Relaxed point defects in AgVTeO6 (P-31c)

Each is one defect in a periodic cell, named by the atoms that it adds and removes. Nearby atoms may have rearranged, and its site needn't be the most stable one. Unless it was free, the lattice is the bulk crystal's, which may come from another functional.

O in place of one V atom (Ag8O49Te8V7, charge +1), loosely relaxed in r2SCAN:
72
Lattice="0 0 10.0616 10.1962 0 0 5.0981 8.8302 0" pbc="T T T"
Ag 7.597 4.506 0.087
Ag 10.198 8.827 0.065
O 11.91 3.054 1.094
O 1.931 0.153 1.254
O 4.195 1.923 1.376
O 4.443 4.607 1.388
O 9.232 4.598 1.391
O 11.681 6.286 1.43
O 6.602 6.361 1.432
O 14.186 7.401 1.396
O 6.968 0.237 1.548
O 9.136 7.344 1.507
O 6.66 2.966 1.617
O 9.257 1.595 1.673
Te 2.478 1.722 2.2
O 10.128 2.473 2.369
Te 4.99 6.142 2.442
Te 10.056 5.865 2.479
V 12.54 7.518 2.474
V 5.024 3.138 2.58
V 7.621 7.569 2.553
Te 7.557 1.67 2.783
O 10.976 1.684 3.265
O 3.01 0.269 3.439
O 3.361 2.958 3.448
O 13.599 6.328 3.515
O 11.029 7.315 3.51
O 5.979 7.399 3.546
O 5.807 1.847 3.63
O 5.541 4.632 3.559
O 10.822 4.619 3.596
O 8.455 6.297 3.576
O 8.04 0.078 3.73
O 8.349 2.819 3.984
Ag 12.611 4.512 4.844
Ag 10.169 8.797 4.948
Ag 7.557 4.463 5.002
Ag 15.167 8.821 4.979
O 4.248 1.497 6.475
O 1.659 2.536 6.496
O 4.596 4.242 6.534
O 6.749 5.921 6.46
O 11.853 5.921 6.485
O 9.323 6.948 6.489
O 7.13 8.645 6.458
O 9.316 1.474 6.562
O 6.794 2.572 6.56
O 9.682 4.218 6.564
O 4.196 6.969 6.554
O 12.21 8.672 6.57
V 2.662 1.298 7.351
V 5.19 5.721 7.448
V 10.286 5.698 7.434
V 7.75 1.306 7.497
Te 7.747 7.193 7.607
Te 5.21 2.77 7.665
Te 10.307 2.751 7.697
Te 12.806 7.188 7.669
O 1.127 1.437 8.615
O 3.572 2.526 8.58
O 10.966 4.281 8.635
O 3.617 5.866 8.643
O 8.711 5.881 8.609
O 6.129 6.928 8.586
O 11.196 6.915 8.631
O 8.373 8.701 8.575
O 6.201 1.491 8.678
O 8.698 2.508 8.684
O 5.836 4.294 8.659
O 13.447 8.673 8.68
Ag 2.725 4.402 10.005
Ag 5.156 8.757 10.013

O in place of one V atom (Ag8O49Te8V7, charge -1, atomic moments summing to 1.9 μB), loosely relaxed in r2SCAN:
72
Lattice="0 0 10.0616 10.1962 0 0 5.0981 8.8302 0" pbc="T T T"
Ag 7.627 4.433 0.053
Ag 10.212 8.82 0.054
O 1.773 2.876 1.149
O 1.957 0.011 1.324
O 4.139 1.777 1.438
O 9.386 4.504 1.403
O 7.028 0.169 1.547
O 9.143 1.829 1.495
O 4.449 4.517 1.457
O 6.637 6.181 1.468
O 11.771 6.174 1.451
O 9.207 7.168 1.472
O 14.266 7.291 1.469
O 6.617 2.865 1.628
O 9.945 2.694 2.059
Te 2.399 1.587 2.388
V 7.687 7.436 2.445
V 12.635 7.469 2.427
V 4.982 3.015 2.479
Te 10.179 5.778 2.568
Te 5.05 6.011 2.562
Te 7.523 1.609 2.848
O 11.011 1.568 3.378
O 3.101 0.082 3.461
O 3.396 2.824 3.522
O 11.12 7.248 3.511
O 5.544 4.496 3.632
O 8.569 6.194 3.592
O 13.645 6.268 3.585
O 6.093 7.252 3.586
O 8.134 0.02 3.706
O 5.794 1.735 3.652
O 10.93 4.519 3.681
O 8.337 2.777 3.986
Ag 10.222 0.064 4.923
Ag 12.73 4.476 4.904
Ag 7.566 4.51 4.967
Ag 10.114 8.758 4.953
O 4.188 1.58 6.491
O 9.293 1.552 6.528
O 1.637 2.635 6.49
O 6.738 2.664 6.52
O 4.513 4.329 6.504
O 9.655 4.319 6.504
O 6.726 5.994 6.464
O 11.841 6.007 6.498
O 4.186 7.078 6.527
O 9.298 7.052 6.481
O 7.108 8.73 6.47
O 12.177 8.752 6.524
V 2.604 1.384 7.405
V 7.7 1.4 7.42
V 5.152 5.818 7.417
V 10.256 5.782 7.418
Te 10.258 2.847 7.644
Te 5.149 2.861 7.637
Te 7.715 7.268 7.608
Te 12.788 7.287 7.659
O 1.071 1.542 8.599
O 6.159 1.587 8.632
O 3.533 2.611 8.603
O 8.642 2.623 8.624
O 5.761 4.378 8.621
O 10.885 4.361 8.616
O 3.599 5.983 8.629
O 8.703 5.97 8.59
O 6.101 7.012 8.589
O 11.17 7.022 8.62
O 8.317 8.773 8.6
O 13.39 8.787 8.656
Ag 2.666 4.399 10.036
Ag 5.138 8.77 10.029

O in place of one V atom (Ag8O49Te8V7, charge -2, atomic moments summing to 0.9 μB), loosely relaxed in r2SCAN:
72
Lattice="0 0 10.0616 10.1962 0 0 5.0981 8.8302 0" pbc="T T T"
Ag 7.596 4.423 0.021
Ag 10.223 8.815 0.067
O 1.794 2.854 1.181
O 7.055 8.823 1.318
O 4.144 1.749 1.436
O 9.396 4.485 1.367
O 11.776 6.145 1.447
O 9.202 7.118 1.437
O 7.076 0.146 1.531
O 9.148 1.867 1.473
O 4.443 4.484 1.469
O 6.63 6.144 1.458
O 14.276 7.25 1.461
O 6.621 2.833 1.638
O 9.932 2.76 2.019
Te 2.407 1.552 2.416
V 7.684 7.401 2.397
V 12.643 7.435 2.426
V 4.995 2.976 2.484
Te 10.184 5.749 2.578
Te 5.05 5.972 2.569
Te 7.549 1.577 2.848
O 3.123 0.031 3.445
O 11.039 1.543 3.403
O 3.437 2.762 3.546
O 11.11 7.262 3.476
O 5.814 1.683 3.647
O 5.555 4.464 3.636
O 8.559 6.193 3.572
O 13.639 6.231 3.58
O 6.088 7.224 3.573
O 10.887 4.534 3.724
O 13.248 8.808 3.7
O 8.347 2.731 3.996
Ag 10.226 0.061 4.919
Ag 2.566 4.422 4.945
Ag 7.605 4.532 4.957
Ag 10.098 8.746 4.953
O 4.182 1.604 6.494
O 9.289 1.577 6.529
O 1.631 2.656 6.492
O 6.73 2.694 6.523
O 9.642 4.345 6.512
O 4.515 4.353 6.503
O 6.721 6.012 6.48
O 11.828 6.046 6.502
O 4.179 7.114 6.525
O 9.284 7.082 6.481
O 7.098 8.75 6.478
O 12.17 8.781 6.527
V 2.596 1.405 7.411
V 7.695 1.432 7.418
V 5.144 5.837 7.401
V 10.258 5.816 7.416
Te 5.141 2.884 7.642
Te 10.25 2.878 7.642
Te 7.708 7.29 7.623
Te 12.785 7.315 7.664
O 1.058 1.569 8.6
O 6.151 1.612 8.636
O 3.523 2.632 8.606
O 8.635 2.651 8.623
O 5.729 4.4 8.632
O 10.89 4.386 8.611
O 3.587 6.01 8.627
O 8.71 6.002 8.597
O 6.097 7.036 8.601
O 11.165 7.061 8.628
O 8.311 8.8 8.606
O 13.385 8.821 8.654
Ag 2.661 4.402 10.045
Ag 5.125 8.787 10.045

O in place of one Te atom (Ag8O49Te7V8, charge -2), loosely relaxed in r2SCAN:
72
Lattice="0 0 10.0616 10.1962 0 0 5.0981 8.8302 0" pbc="T T T"
Ag 5.062 0.001 0.023
Ag 7.577 4.501 0.044
Ag 5.119 8.75 0.044
O 11.596 2.981 1.174
O 4.293 1.759 1.356
O 11.664 6.245 1.411
O 14.256 7.13 1.436
O 7.073 0.099 1.46
O 9.282 1.717 1.497
O 4.406 4.393 1.508
O 9.432 4.511 1.479
O 9.114 7.261 1.476
O 6.834 8.794 1.458
O 6.746 2.865 1.554
O 6.642 6.045 1.574
V 10.357 3.04 2.232
V 5.005 2.838 2.341
V 12.705 7.413 2.353
V 7.513 7.676 2.479
Te 7.689 1.572 2.637
Te 5.086 5.866 2.626
Te 10.063 5.991 2.561
O 2.491 1.842 3.132
O 10.856 4.496 3.441
O 6.022 1.696 3.579
O 13.619 6.189 3.554
O 11.169 7.225 3.564
O 5.964 7.271 3.608
O 13.334 8.825 3.582
O 1.242 2.105 3.655
O 3.475 2.714 3.687
O 8.725 2.741 3.686
O 5.554 4.413 3.717
O 8.568 6.135 3.696
O 8.229 8.657 3.694
Ag 7.645 4.403 4.827
Ag 10.165 0.054 4.938
Ag 12.692 4.488 4.883
Ag 10.12 8.774 4.878
O 4.161 1.58 6.498
O 9.262 1.605 6.49
O 1.609 2.687 6.524
O 6.708 2.665 6.485
O 4.494 4.331 6.497
O 9.621 4.353 6.493
O 6.694 6.015 6.469
O 11.802 6.018 6.501
O 4.14 7.068 6.49
O 9.244 7.095 6.502
O 7.055 8.773 6.491
O 12.151 8.762 6.513
V 2.568 1.412 7.428
V 7.68 1.413 7.414
V 5.118 5.807 7.376
V 10.203 5.828 7.405
Te 5.127 2.86 7.626
Te 10.22 2.886 7.648
Te 7.654 7.293 7.625
Te 12.768 7.291 7.642
O 1.026 1.587 8.619
O 6.153 1.593 8.62
O 3.518 2.61 8.613
O 8.598 2.631 8.61
O 5.721 4.384 8.604
O 10.793 4.409 8.636
O 3.585 6 8.618
O 8.673 6.015 8.607
O 6.041 7.023 8.598
O 11.15 7.057 8.614
O 8.231 8.805 8.631
O 13.415 8.798 8.615
Ag 12.744 4.469 10.022

Ag in place of one O atom (Ag9O47Te8V8, charge +1), loosely relaxed in r2SCAN:
72
Lattice="0 0 10.0616 10.1962 0 0 5.0981 8.8302 0" pbc="T T T"
Ag 7.567 4.609 0.013
Ag 9.642 2.252 0.524
O 6.495 2.854 1.236
O 4.029 1.73 1.393
O 4.359 4.471 1.399
O 9.049 7.203 1.448
O 12.072 8.764 1.419
O 1.797 0.041 1.543
O 6.589 6.231 1.496
O 11.715 6.155 1.513
O 14.216 7.253 1.511
O 11.588 2.856 1.623
O 9.532 4.377 1.723
Te 7.632 1.547 2.312
V 5.038 2.994 2.306
Te 2.47 1.538 2.523
Te 4.982 5.933 2.501
Te 10.124 6.039 2.49
V 7.535 7.407 2.697
V 12.673 7.5 2.683
V 10.235 3.205 3.114
O 6.105 1.832 3.419
O 3.517 2.76 3.548
O 5.604 4.426 3.501
O 3.089 0.042 3.605
O 8.157 0.062 3.616
O 8.55 6.188 3.633
O 13.607 6.154 3.597
O 11.057 7.322 3.606
O 11.115 1.731 3.729
O 6.001 7.169 3.662
O 8.683 2.858 3.777
O 10.853 4.634 3.852
Ag 5.105 0.141 4.981
Ag 7.501 4.382 4.996
Ag 2.731 4.39 5.051
Ag 5.084 8.78 5.068
O 9.257 1.605 6.444
O 9.65 4.349 6.44
O 4.19 1.581 6.521
O 1.656 2.63 6.458
O 6.726 2.647 6.516
O 4.564 4.308 6.499
O 6.734 6.006 6.458
O 11.856 6.013 6.487
O 4.187 7.068 6.498
O 9.3 7.082 6.478
O 7.105 8.744 6.5
O 12.2 8.738 6.501
V 7.689 1.37 7.394
V 5.161 5.787 7.383
V 10.27 5.819 7.371
V 2.608 1.382 7.462
Te 10.266 2.874 7.534
Te 7.721 7.267 7.609
Te 5.154 2.844 7.673
Te 12.816 7.269 7.659
O 1.04 1.599 8.598
O 6.18 1.551 8.626
O 3.522 2.608 8.631
O 8.674 2.608 8.588
O 5.742 4.376 8.623
O 10.83 4.362 8.587
O 3.652 5.996 8.621
O 8.739 5.992 8.593
O 6.124 6.964 8.595
O 11.193 7.006 8.614
O 8.271 8.784 8.641
O 13.424 8.801 8.622
Ag 12.666 4.486 10.045
Ag 5.194 8.494 10.001
Ag 10.176 8.738 10.044

Ag in place of one Te atom (Ag9O48Te7V8, charge -1), loosely relaxed in r2SCAN:
72
Lattice="0 0 10.0616 10.1962 0 0 5.0981 8.8302 0" pbc="T T T"
Ag 5.152 0.071 0.069
Ag 7.632 4.409 0.082
Ag 12.674 4.44 0.059
Ag 5.119 8.746 0.071
O 4.28 1.704 1.408
O 6.682 2.762 1.44
O 11.691 2.872 1.404
O 6.695 6.092 1.421
O 14.291 7.135 1.445
O 6.955 8.709 1.422
O 9.263 1.679 1.454
O 4.46 4.39 1.453
O 9.555 4.417 1.451
O 11.763 6.144 1.463
O 9.207 7.19 1.463
O 12.174 8.818 1.452
Ag 2.548 1.488 2.514
Te 7.648 1.526 2.51
V 4.996 2.89 2.535
V 10.294 2.896 2.506
Te 5.145 5.863 2.499
Te 10.148 5.867 2.523
V 12.746 7.359 2.524
V 7.646 7.482 2.523
O 6.035 1.678 3.573
O 11.015 1.705 3.622
O 8.61 2.766 3.583
O 3.605 2.874 3.633
O 5.748 4.416 3.571
O 10.826 4.395 3.579
O 8.593 6.088 3.598
O 13.729 6.141 3.57
O 11.194 7.137 3.588
O 6.086 7.185 3.566
O 8.341 8.714 3.609
O 13.318 8.822 3.579
Ag 10.141 0.072 4.963
Ag 2.611 4.442 4.977
Ag 7.659 4.409 4.955
Ag 10.177 8.75 4.965
O 1.956 0.019 6.474
O 7.022 0.009 6.494
O 4.106 1.653 6.474
O 9.201 1.668 6.495
O 1.588 2.708 6.499
O 6.701 2.708 6.476
O 4.494 4.428 6.464
O 9.59 4.428 6.504
O 6.652 6.085 6.485
O 11.748 6.073 6.487
O 4.139 7.124 6.48
O 9.245 7.128 6.489
V 2.547 1.469 7.546
V 7.645 1.467 7.548
Te 5.097 2.937 7.523
V 5.102 5.879 7.547
V 10.187 5.879 7.543
Te 12.744 7.347 7.548
Te 7.644 7.357 7.547
Te 10.193 2.936 7.569
O 3.139 0.02 8.616
O 8.269 0.01 8.601
O 0.988 1.652 8.618
O 6.088 1.669 8.599
O 3.504 2.71 8.591
O 8.589 2.71 8.617
O 5.699 4.429 8.589
O 10.798 4.428 8.626
O 3.54 6.07 8.607
O 8.637 6.085 8.608
O 6.043 7.129 8.603
O 11.151 7.123 8.614

V in place of one O atom (Ag8O47Te8V9, charge +1), loosely relaxed in r2SCAN:
72
Lattice="0 0 10.0616 10.1962 0 0 5.0981 8.8302 0" pbc="T T T"
Ag 12.771 4.605 0.003
Ag 5.122 8.652 0.049
Ag 10.15 8.747 0.02
Ag 7.5 4.656 0.135
O 6.331 2.747 1.185
O 9.3 3.538 1.239
O 3.995 1.637 1.312
O 11.507 2.686 1.365
O 4.338 4.466 1.421
O 11.683 6.208 1.402
O 11.977 8.735 1.399
O 8.917 7.222 1.497
O 14.179 7.215 1.541
O 6.792 8.797 1.474
O 6.56 6.128 1.594
Te 7.518 1.48 2.338
V 4.969 2.963 2.292
Te 2.432 1.411 2.396
Te 10.061 5.981 2.431
Te 4.941 5.908 2.569
V 12.598 7.401 2.59
V 7.522 7.328 2.785
V 10.218 3.055 2.998
O 3.363 2.737 3.386
O 11.011 1.55 3.535
O 6.003 1.81 3.454
O 5.529 4.361 3.538
O 3.059 0.037 3.584
O 13.524 6.079 3.595
O 10.987 7.182 3.598
O 13.089 8.796 3.62
O 5.867 7.181 3.678
O 8.723 2.952 3.795
O 11.086 4.226 3.791
O 8.381 6.263 3.81
Ag 5.117 0.136 4.995
Ag 7.451 4.411 5.006
Ag 15.133 8.719 5.012
Ag 2.836 4.357 5.065
O 1.905 2.484 6.239
O 9.695 4.674 6.317
O 9.19 1.526 6.357
O 4.694 4.36 6.492
O 6.744 6.118 6.469
O 4.173 7.067 6.519
O 1.95 0.039 6.587
O 11.872 5.936 6.633
O 9.333 7.283 6.556
O 4.35 1.588 6.653
O 6.945 2.737 6.677
O 12.212 8.788 6.663
Te 10.374 2.894 6.991
V 5.195 5.839 7.45
V 10.154 5.986 7.458
Te 7.653 7.402 7.608
V 7.78 1.337 7.654
V 2.702 1.498 7.659
Te 5.291 2.909 7.666
Te 12.821 7.239 7.685
O 3.651 2.804 8.649
O 5.85 4.449 8.637
O 3.684 5.986 8.647
O 8.655 6.078 8.584
O 6.093 7.069 8.637
O 3.233 0.016 8.676
O 6.275 1.603 8.707
O 1.284 1.897 8.732
O 11.182 7.099 8.654
O 13.525 8.71 8.712
O 8.929 2.358 8.93
O 10.623 4.438 9.02
V 10.262 3.023 9.933

V in place of one O atom (Ag8O47Te8V9, charge +3), loosely relaxed in r2SCAN:
72
Lattice="0 0 10.0616 10.1962 0 0 5.0981 8.8302 0" pbc="T T T"
Ag 12.925 4.748 0.02
V 10.562 3.177 0.072
O 6.348 2.664 1.109
O 3.983 1.602 1.393
O 6.643 6.037 1.444
O 9.178 7.144 1.395
O 12.214 8.688 1.353
O 4.399 4.387 1.468
O 11.826 6.086 1.534
O 6.882 8.749 1.487
O 11.517 2.662 1.612
O 9.763 4.31 1.64
O 14.324 7.16 1.555
Te 7.616 1.515 2.186
V 5.03 2.873 2.35
V 7.599 7.265 2.358
Te 10.258 6.003 2.529
Te 2.491 1.363 2.564
Te 5.04 5.833 2.584
V 12.801 7.482 2.737
V 10.295 3.177 3.17
O 6.133 1.74 3.381
O 3.484 2.663 3.536
O 5.647 4.282 3.524
O 8.644 6.094 3.533
O 8.258 0.031 3.601
O 6.151 6.999 3.622
O 11.151 7.335 3.59
O 8.152 8.7 3.579
O 11.135 1.658 3.736
O 13.669 6.102 3.658
O 8.786 3.001 3.815
O 10.968 4.616 3.862
Ag 7.511 4.554 4.947
Ag 4.792 0.022 4.993
Ag 5.261 8.666 5.002
Ag 2.682 4.295 5.1
O 8.928 1.58 6.035
O 11.881 8.593 6.178
O 6.576 2.709 6.291
O 4.123 7.093 6.38
O 4.472 4.424 6.458
O 9.632 4.473 6.457
O 6.72 6.133 6.463
O 3.969 1.667 6.623
O 11.636 2.524 6.612
O 11.79 5.89 6.585
O 9.294 7.15 6.64
O 1.898 0.044 6.707
V 7.36 1.179 6.926
Te 9.887 2.755 7.237
V 5.163 5.884 7.346
Te 5.084 2.931 7.55
Te 12.768 7.242 7.534
V 10.181 5.856 7.596
Te 7.665 7.374 7.678
V 2.521 1.495 7.855
O 8.219 0.113 8.242
O 6.164 1.572 8.376
O 5.762 4.432 8.498
O 3.675 6.159 8.604
O 6.055 7.052 8.626
O 11.201 7.119 8.616
O 3.54 2.815 8.702
O 8.627 6.027 8.681
O 3.175 0.028 8.774
O 10.707 4.489 8.946
O 1.192 1.859 9.128
O 9.019 2.605 10.01
Ag 7.461 4.423 10.019
Ag 4.976 8.58 10.01
Ag 10.284 8.813 10.048

V in place of one O atom (Ag8O47Te8V9, charge +5), loosely relaxed in r2SCAN:
72
Lattice="0 0 10.0616 10.1962 0 0 5.0981 8.8302 0" pbc="T T T"
V 8.379 3.896 0.211
O 7.109 3.171 0.889
O 12.068 8.381 1.274
O 4.005 1.536 1.384
O 4.431 4.176 1.465
O 9.537 4.154 1.55
O 11.674 5.818 1.538
O 4.063 6.942 1.48
O 11.481 2.504 1.6
O 8.999 6.961 1.563
O 6.837 8.541 1.598
O 6.636 5.877 1.753
Te 7.842 1.135 2.164
Te 2.46 1.236 2.444
V 12.65 7.178 2.465
V 4.891 2.792 2.573
Te 4.951 5.675 2.605
Te 10.116 5.858 2.612
V 7.514 7.186 2.939
O 6.191 1.597 2.983
V 10.363 2.89 3.054
O 8.749 2.508 3.494
O 13.275 8.638 3.492
O 3.465 2.536 3.581
O 5.598 4.141 3.612
O 13.563 5.867 3.609
O 11.101 7.127 3.608
O 8.233 8.679 3.642
O 5.943 6.97 3.748
O 1.007 1.517 3.802
O 10.804 4.399 3.79
O 8.543 5.922 3.77
Ag 5.174 0.167 4.988
Ag 7.639 4.217 5.028
Ag 2.638 4.35 5.146
Ag 15.218 8.822 5.123
O 6.684 6.212 6.275
O 9.345 7.243 6.344
O 2.04 0.214 6.373
O 4.602 4.467 6.415
O 7.079 0.038 6.53
O 4.224 1.767 6.544
O 1.692 2.8 6.529
O 6.819 2.755 6.535
O 9.673 4.449 6.464
O 11.847 6.138 6.465
O 14.325 7.237 6.462
O 9.267 1.76 6.685
V 5.154 5.943 7.252
V 10.27 5.965 7.288
Te 7.689 7.508 7.308
V 7.645 1.407 7.486
Te 5.21 3.014 7.619
Te 10.349 3.033 7.618
V 2.668 1.565 7.667
Te 12.805 7.359 7.691
O 8.623 6.182 8.369
O 6.135 7.241 8.43
O 3.212 0.068 8.545
O 5.826 4.57 8.515
O 6.195 1.711 8.644
O 10.792 4.569 8.645
O 3.684 6.088 8.576
O 11.148 7.128 8.596
O 8.29 0.065 8.692
O 1.088 1.75 8.688
O 3.587 2.831 8.654
O 8.717 2.889 8.851
Ag 7.261 5.976 9.9
Ag 12.768 4.465 10.016
Ag 5.108 8.709 10.042
Ag 10.111 8.663 10.057

V in place of one O atom (Ag8O47Te8V9, charge -1), loosely relaxed in r2SCAN:
72
Lattice="0 0 10.0616 10.1962 0 0 5.0981 8.8302 0" pbc="T T T"
Ag 7.397 4.559 0.012
O 4.081 1.786 1.271
O 6.396 2.792 1.265
O 11.628 2.766 1.318
O 11.967 6.222 1.255
O 1.874 0.026 1.395
O 9.11 7.31 1.377
O 4.469 4.585 1.468
O 6.709 6.194 1.52
O 12.006 8.828 1.454
O 9.324 3.424 1.611
O 14.389 7.354 1.553
Te 10.213 5.94 2.224
Te 2.515 1.507 2.342
V 5.064 3.054 2.341
V 12.753 7.378 2.367
Te 7.541 1.444 2.559
Te 5.143 5.996 2.588
V 7.746 7.404 2.667
V 10.173 2.958 3.161
O 3.401 2.833 3.37
O 11.168 7.047 3.445
O 3.237 0.091 3.471
O 0.951 1.5 3.506
O 5.738 4.451 3.548
O 5.981 1.872 3.569
O 8.615 6.213 3.596
O 13.712 6.183 3.571
O 6.109 7.273 3.635
O 10.98 4.338 3.673
O 13.082 8.76 3.695
O 8.888 2.737 4.238
Ag 10.488 8.642 4.93
Ag 7.59 4.499 5.043
Ag 12.793 4.576 5.031
Ag 15.049 8.614 5.017
O 4.147 1.302 6.106
O 1.67 2.437 6.15
O 4.5 4.625 6.296
O 9.621 4.8 6.336
O 6.891 8.758 6.428
O 6.628 6.076 6.47
O 9.2 7.293 6.58
O 11.736 6.019 6.712
O 14.151 7.147 6.652
O 7.546 2.688 6.912
O 12.049 8.825 6.871
O 9.45 0.922 6.955
V 2.84 1.383 7.113
Te 10.22 2.588 7.116
Te 5.291 3.02 7.375
V 4.988 5.893 7.438
V 10 5.948 7.478
Te 7.513 7.389 7.57
Te 12.636 7.271 7.877
V 7.634 1.33 7.966
O 3.549 2.687 8.188
O 3.102 0.099 8.488
O 5.61 4.458 8.575
O 8.46 6.09 8.606
O 5.945 7.14 8.586
O 6.092 1.68 8.738
O 3.511 5.92 8.696
O 11.188 2.023 8.782
O 11.006 7.071 8.8
O 13.342 8.627 9.008
O 10.353 4.481 9.21
O 8.726 2.364 9.332
Ag 4.963 0.052 10.001
V 10.172 3.025 10.038
Ag 2.762 4.231 9.972
Ag 5.243 8.779 10.026

V in place of one O atom (Ag8O47Te8V9, charge +6, atomic moments summing to 1 μB), loosely relaxed in r2SCAN:
72
Lattice="0 0 10.0616 10.1962 0 0 5.0981 8.8302 0" pbc="T T T"
V 10.325 3.347 0.025
Ag 10.097 8.7 0.036
Ag 7.547 4.773 0.112
Ag 5.038 8.466 0.08
O 6.229 2.689 1.086
O 3.914 1.511 1.326
O 11.24 2.446 1.387
O 9.448 4.132 1.412
O 4.271 4.389 1.424
O 11.825 8.608 1.386
O 11.616 6.001 1.535
O 8.948 7.017 1.499
O 6.464 6.099 1.577
O 14.112 7.134 1.603
O 6.771 8.628 1.552
Te 7.427 1.426 2.131
V 4.915 2.872 2.267
Te 2.384 1.301 2.455
Te 4.876 5.794 2.598
Te 10.073 5.957 2.577
V 12.591 7.394 2.679
V 7.43 7.216 2.777
V 10.114 2.987 3.007
O 5.989 1.735 3.357
O 3.281 2.682 3.379
O 5.479 4.238 3.519
O 13.131 8.803 3.529
O 11.005 1.584 3.642
O 8.096 8.71 3.614
O 8.608 2.813 3.676
O 10.766 4.448 3.678
O 8.466 5.934 3.654
O 13.488 6.006 3.663
O 11.006 7.186 3.691
O 5.928 6.987 3.77
Ag 5.075 0.175 4.923
Ag 15.171 8.692 4.947
Ag 7.385 4.309 4.974
Ag 2.715 4.358 5.023
O 1.811 2.709 6.332
O 9.283 1.553 6.409
O 4.337 1.74 6.524
O 4.702 4.441 6.538
O 6.82 6.161 6.484
O 4.229 7.16 6.518
O 9.382 7.207 6.451
O 12.193 8.781 6.474
O 2.042 0.114 6.603
O 6.952 2.807 6.633
O 11.921 5.963 6.649
O 9.8 4.417 6.656
Te 10.375 2.759 7.286
V 7.661 1.284 7.422
V 5.263 5.932 7.419
V 10.242 6.052 7.431
V 2.865 1.549 7.49
Te 7.735 7.442 7.627
Te 5.343 3.024 7.711
Te 12.877 7.29 7.681
O 3.383 0.093 8.616
O 8.369 0.053 8.635
O 6.262 1.592 8.602
O 8.815 6.178 8.619
O 6.182 7.135 8.648
O 11.205 7.212 8.609
O 1.218 1.974 8.677
O 3.695 2.756 8.659
O 5.888 4.544 8.683
O 3.762 6.127 8.691
O 9.096 2.786 8.828
O 10.949 4.586 9.146
Ag 2.719 4.633 10.026

V in place of one Ag atom (Ag7O48Te8V9, charge +4), loosely relaxed in r2SCAN:
72
Lattice="0 0 10.0616 10.1962 0 0 5.0981 8.8302 0" pbc="T T T"
Ag 2.553 4.409 0.001
Ag 10.179 8.818 0.043
O 1.51 0.19 1.094
O 4.35 7.487 1.154
O 9.252 1.659 1.332
O 4.071 1.809 1.286
O 6.578 2.821 1.306
O 11.634 2.879 1.295
O 4.504 4.502 1.261
O 12.079 8.806 1.32
O 9.549 4.428 1.427
O 6.876 6.177 1.426
O 11.811 6.207 1.396
O 9.175 7.185 1.503
Te 5.147 6.015 2.221
Te 7.574 1.526 2.273
Te 2.469 1.619 2.262
Te 10.24 5.891 2.419
V 10.11 2.976 2.535
V 5.052 3.062 2.549
V 12.669 7.458 2.538
V 7.736 7.254 2.75
O 3.047 0.092 3.28
O 13.774 6.257 3.296
O 8.187 0.076 3.447
O 5.993 1.751 3.417
O 11.13 1.758 3.444
O 3.454 2.848 3.427
O 8.555 2.777 3.426
O 5.666 4.517 3.414
O 10.82 4.438 3.536
O 6.066 7.248 3.454
O 11.18 7.211 3.555
O 8.645 6.106 3.701
Ag 5.253 0.016 5.031
Ag 10.148 0.002 5.02
Ag 12.677 4.405 4.985
Ag 7.729 4.251 5.093
O 4.168 1.587 6.413
O 4.507 4.302 6.372
O 6.721 2.642 6.531
O 9.2 1.637 6.602
O 11.802 5.998 6.602
O 4.166 7.082 6.588
O 9.262 7.1 6.634
O 7.037 8.762 6.632
O 1.521 2.604 6.725
O 9.567 4.343 6.673
O 12.202 8.719 6.695
O 6.677 6.115 6.781
V 5.026 5.672 7.321
V 2.686 1.416 7.37
V 10.247 5.822 7.5
V 7.675 1.373 7.587
Te 5.166 2.838 7.648
Te 10.138 2.848 7.821
Te 12.815 7.254 7.791
Te 7.731 7.365 7.804
O 3.517 2.628 8.573
O 5.692 4.398 8.598
O 3.642 5.876 8.63
O 3.273 0.099 8.677
O 6.121 1.549 8.662
O 8.5 2.612 8.764
O 10.813 4.346 8.764
O 8.667 6.067 8.798
O 11.205 6.994 8.757
O 13.608 8.742 8.78
O 10.914 1.359 8.867
O 6.033 7.508 8.98
Ag 7.641 4.417 10.037
V 5.319 8.75 10.001

V in place of one Ag atom (Ag7O48Te8V9, charge +3, atomic moments summing to 1 μB), loosely relaxed in r2SCAN:
72
Lattice="0 0 10.0616 10.1962 0 0 5.0981 8.8302 0" pbc="T T T"
Ag 5.117 0.002 0.018
Ag 7.655 4.417 0.018
Ag 12.728 4.405 0.026
O 6.955 0.048 1.303
O 1.552 0.055 1.254
O 4.004 1.771 1.312
O 6.493 2.85 1.339
O 11.59 2.903 1.342
O 4.343 4.477 1.326
O 14.395 7.403 1.297
O 9.168 1.797 1.382
O 9.503 4.479 1.426
O 6.699 6.152 1.403
O 11.735 6.25 1.389
O 9.081 7.238 1.426
Te 2.358 1.543 2.237
Te 7.523 1.583 2.31
Te 5.03 5.976 2.297
Te 10.138 5.98 2.403
V 12.664 7.485 2.492
V 4.932 3.002 2.558
V 10.055 3.038 2.616
V 7.58 7.351 2.608
O 2.97 0.094 3.355
O 5.918 1.744 3.44
O 3.361 2.8 3.43
O 5.563 4.479 3.439
O 13.644 6.234 3.382
O 8.109 0.104 3.46
O 11.039 1.773 3.462
O 8.48 2.842 3.495
O 10.727 4.511 3.543
O 6.001 7.194 3.51
O 11.106 7.276 3.506
O 8.547 6.189 3.585
Ag 12.713 4.508 4.926
Ag 10.194 8.789 4.942
Ag 7.684 4.459 5.031
Ag 5.101 8.804 5.018
O 4.095 1.471 6.315
O 4.536 4.516 6.338
O 6.941 2.605 6.362
O 9.723 4.326 6.619
O 11.896 6.021 6.603
O 9.365 7.035 6.56
O 7.038 8.666 6.648
O 9.426 1.502 6.663
O 1.623 2.578 6.724
O 6.776 6.038 6.716
O 4.261 7.192 6.695
O 12.311 8.732 6.758
V 2.787 1.362 7.361
V 7.699 1.522 7.4
V 5.116 5.685 7.383
V 10.341 5.799 7.495
Te 5.196 2.855 7.749
Te 7.815 7.293 7.71
Te 10.249 2.832 7.768
Te 12.901 7.261 7.806
O 3.48 2.46 8.638
O 8.498 8.799 8.625
O 6.37 1.586 8.672
O 8.595 2.713 8.651
O 10.948 4.317 8.744
O 5.732 4.511 8.667
O 3.616 5.838 8.653
O 8.747 5.995 8.723
O 11.263 7.043 8.74
O 0.761 1.289 8.984
O 6.097 7.444 8.963
O 13.872 8.604 8.994
V 5.273 8.692 9.806
